Relaxed crystal structures

SrTiC (Pmmn), relaxed in r2SCAN:
{"group": "Pmmn", "origin": 2, "cell": {"a": 3.588, "b": 4.258, "c": 9.156}, "sites": [["Sr", "2a", 0.25, 0.25, 0.1901], ["Ti", "2a", 0.25, 0.25, 0.5453], ["C", "2b", 0.25, 0.75, 0.5713]]}

SrTiC (P4/nmm), relaxed in r2SCAN:
{"group": "P4/nmm", "origin": 2, "cell": {"a": 3.807, "c": 9.224}, "sites": [["Ti", "2a", 0.75, 0.25, 0], ["C", "2c", 0.25, 0.25, 0.1072], ["Sr", "2c", 0.25, 0.25, 0.6923]]}

SrTiC (P63/mmc), relaxed in r2SCAN:
{"group": "P6_3/mmc", "cell": {"a": 3.618, "c": 10.315}, "sites": [["Sr", "2a", 0, 0, 0], ["Ti", "2c", "1/3", "2/3", 0.25], ["C", "2d", "1/3", "2/3", 0.75]]}

SrTiC (P4/nmm), relaxed in r2SCAN:
{"group": "P4/nmm", "origin": 2, "cell": {"a": 4.279, "c": 25.777}, "sites": [["C", "2a", 0.75, 0.25, 0], ["Ti", "2c", 0.25, 0.25, 0.0002], ["Ti", "4f", 0.75, 0.25, 0.0802], ["C", "2c", 0.25, 0.25, 0.0875], ["C", "2c", 0.25, 0.25, 0.9126], ["Sr", "2c", 0.25, 0.25, 0.1922], ["Sr", "2c", 0.25, 0.25, 0.6829], ["Sr", "2c", 0.25, 0.25, 0.439]]}

SrTiC (Cmme), relaxed in r2SCAN:
{"group": "Cmme", "cell": {"a": 6.003, "b": 6.066, "c": 25.879}, "sites": [["C", "4c", 0, 0, 0], ["Ti", "4e", 0.25, 0.25, 0], ["Ti", "8m", 0, -0.0024, 0.0798], ["C", "8n", 0.2475, 0.25, 0.0877], ["Sr", "4g", 0, 0.25, 0.1901], ["Sr", "4g", 0, 0.25, 0.6851], ["Sr", "4g", 0, 0.25, 0.4385]]}

SrTiC (P4/nmm), relaxed in r2SCAN:
{"group": "P4/nmm", "origin": 2, "cell": {"a": 4.316, "c": 108.709}, "sites": [["Ti", "2a", 0.75, 0.25, 0], ["C", "2c", 0.25, 0.25, 0], ["C", "4f", 0.75, 0.25, 0.0199], ["Ti", "2c", 0.25, 0.25, 0.0199], ["Ti", "2c", 0.25, 0.25, 0.9801], ["Ti", "4f", 0.75, 0.25, 0.0398], ["C", "2c", 0.25, 0.25, 0.0398], ["C", "2c", 0.25, 0.25, 0.9601], ["C", "4f", 0.75, 0.25, 0.0598], ["Ti", "2c", 0.25, 0.25, 0.0597], ["Ti", "2c", 0.25, 0.25, 0.9403], ["Ti", "4f", 0.75, 0.25, 0.0795], ["C", "2c", 0.25, 0.25, 0.0798], ["C", "2c", 0.25, 0.25, 0.9202], ["C", "4f", 0.75, 0.25, 0.0998], ["Ti", "2c", 0.25, 0.25, 0.0992], ["Ti", "2c", 0.25, 0.25, 0.9008], ["Ti", "4f", 0.75, 0.25, 0.1186], ["C", "2c", 0.25, 0.25, 0.1205], ["C", "2c", 0.25, 0.25, 0.8798], ["Sr", "2c", 0.25, 0.25, 0.1452], ["Sr", "2c", 0.25, 0.25, 0.8254], ["Sr", "2c", 0.25, 0.25, 0.2033], ["Sr", "2c", 0.25, 0.25, 0.7681], ["Sr", "2c", 0.25, 0.25, 0.2603], ["Sr", "2c", 0.25, 0.25, 0.7114], ["Sr", "2c", 0.25, 0.25, 0.3167], ["Sr", "2c", 0.25, 0.25, 0.6551], ["Sr", "2c", 0.25, 0.25, 0.3731], ["Sr", "2c", 0.25, 0.25, 0.5987], ["Sr", "2c", 0.25, 0.25, 0.4295], ["Sr", "2c", 0.25, 0.25, 0.5423], ["Sr", "2c", 0.25, 0.25, 0.4859]]}

SrTiC (C2/m), relaxed in r2SCAN:
{"group": "C2/m", "cell": {"a": 9.734, "b": 4.289, "c": 24.978, "beta": 104.55}, "sites": [["Ti", "4i", 0.3683, 0, 0.0239], ["C", "4i", 0.8655, 0, 0.0224], ["Ti", "4i", 0.0939, 0, 0.0553], ["C", "4i", 0.592, 0, 0.06], ["Ti", "4i", 0.7991, 0, 0.0932], ["C", "4i", 0.3028, 0, 0.1029], ["Sr", "4i", 0.5618, 0, 0.1671], ["Sr", "4i", 0.9453, 0, 0.3031], ["Sr", "4i", 0.3173, 0, 0.4342]]}

SrTiC (P4/nmm), relaxed in r2SCAN:
{"group": "P4/nmm", "origin": 2, "cell": {"a": 4.286, "c": 68.399}, "sites": [["C", "2a", 0.75, 0.25, 0], ["Ti", "2c", 0.25, 0.25, 0.0019], ["Ti", "4f", 0.75, 0.25, 0.0324], ["C", "2c", 0.25, 0.25, 0.0316], ["C", "4f", 0.75, 0.25, 0.0636], ["Ti", "2c", 0.25, 0.25, 0.0639], ["Ti", "2c", 0.25, 0.25, 0.9348], ["Ti", "4f", 0.75, 0.25, 0.0959], ["C", "2c", 0.25, 0.25, 0.0947], ["C", "2c", 0.25, 0.25, 0.9037], ["C", "4f", 0.75, 0.25, 0.129], ["Ti", "2c", 0.25, 0.25, 0.8738], ["Sr", "2c", 0.25, 0.25, 0.1521], ["Sr", "2c", 0.25, 0.25, 0.7947], ["Sr", "2c", 0.25, 0.25, 0.2507], ["Sr", "2c", 0.25, 0.25, 0.7037], ["Sr", "2c", 0.25, 0.25, 0.3417], ["Sr", "2c", 0.25, 0.25, 0.613], ["Sr", "2c", 0.25, 0.25, 0.4322], ["Sr", "2c", 0.25, 0.25, 0.5226]]}

Sr8Ti8C9 (P4/nmm), relaxed in r2SCAN:
{"group": "P4/nmm", "origin": 2, "cell": {"a": 4.303, "c": 67.874}, "sites": [["C", "2a", 0.75, 0.25, 0], ["Ti", "2c", 0.25, 0.25, 0.0001], ["Ti", "4f", 0.75, 0.25, 0.0319], ["C", "2c", 0.25, 0.25, 0.0319], ["C", "2c", 0.25, 0.25, 0.9679], ["C", "4f", 0.75, 0.25, 0.064], ["Ti", "2c", 0.25, 0.25, 0.064], ["Ti", "2c", 0.25, 0.25, 0.9364], ["Ti", "4f", 0.75, 0.25, 0.096], ["C", "2c", 0.25, 0.25, 0.0951], ["C", "2c", 0.25, 0.25, 0.9033], ["C", "4f", 0.75, 0.25, 0.1295], ["Ti", "2c", 0.25, 0.25, 0.8733], ["Sr", "2c", 0.25, 0.25, 0.1524], ["Sr", "2c", 0.25, 0.25, 0.7946], ["Sr", "2c", 0.25, 0.25, 0.2507], ["Sr", "2c", 0.25, 0.25, 0.7039], ["Sr", "2c", 0.25, 0.25, 0.3414], ["Sr", "2c", 0.25, 0.25, 0.6133], ["Sr", "2c", 0.25, 0.25, 0.432], ["Sr", "2c", 0.25, 0.25, 0.5227]]}

SrTiC (P42/m), relaxed in r2SCAN:
{"group": "P4_2/m", "cell": {"a": 7.737, "c": 4.327}, "sites": [["Sr", "4j", 0.5122, 0.2052, 0], ["C", "4j", 0.2034, 0.0169, 0], ["Ti", "4j", 0.9888, 0.179, 0]]}

SrTiC (P21/m), relaxed in r2SCAN:
{"group": "P2_1/m", "cell": {"a": 6.917, "b": 4.294, "c": 40.923, "beta": 92.5}, "sites": [["Sr", "2e", 0.113, 0.25, 0.1551], ["Sr", "2e", 0.1985, 0.25, 0.333], ["Sr", "2e", 0.2547, 0.25, 0.5161], ["Sr", "2e", 0.3114, 0.25, 0.7022], ["Sr", "2e", 0.6571, 0.25, 0.1965], ["Sr", "2e", 0.7174, 0.25, 0.3916], ["Sr", "2e", 0.7732, 0.25, 0.5756], ["Sr", "2e", 0.8272, 0.25, 0.7573], ["Ti", "2e", 0.0427, 0.25, 0.9752], ["Ti", "2e", 0.2542, 0.25, 0.8758], ["Ti", "2e", 0.2602, 0.25, 0.0405], ["Ti", "2e", 0.4325, 0.25, 0.9429], ["Ti", "2e", 0.4764, 0.25, 0.1046], ["Ti", "2e", 0.6546, 0.25, 0.0087], ["Ti", "2e", 0.8196, 0.25, 0.9113], ["Ti", "2e", 0.875, 0.25, 0.076], ["C", "2e", 0.1311, 0.25, 0.9218], ["C", "2e", 0.1782, 0.25, 0.0927], ["C", "2e", 0.3465, 0.25, 0.9913], ["C", "2e", 0.531, 0.25, 0.8912], ["C", "2e", 0.5663, 0.25, 0.0584], ["C", "2e", 0.7402, 0.25, 0.9583], ["C", "2e", 0.7519, 0.25, 0.1319], ["C", "2e", 0.9567, 0.25, 0.0257]]}
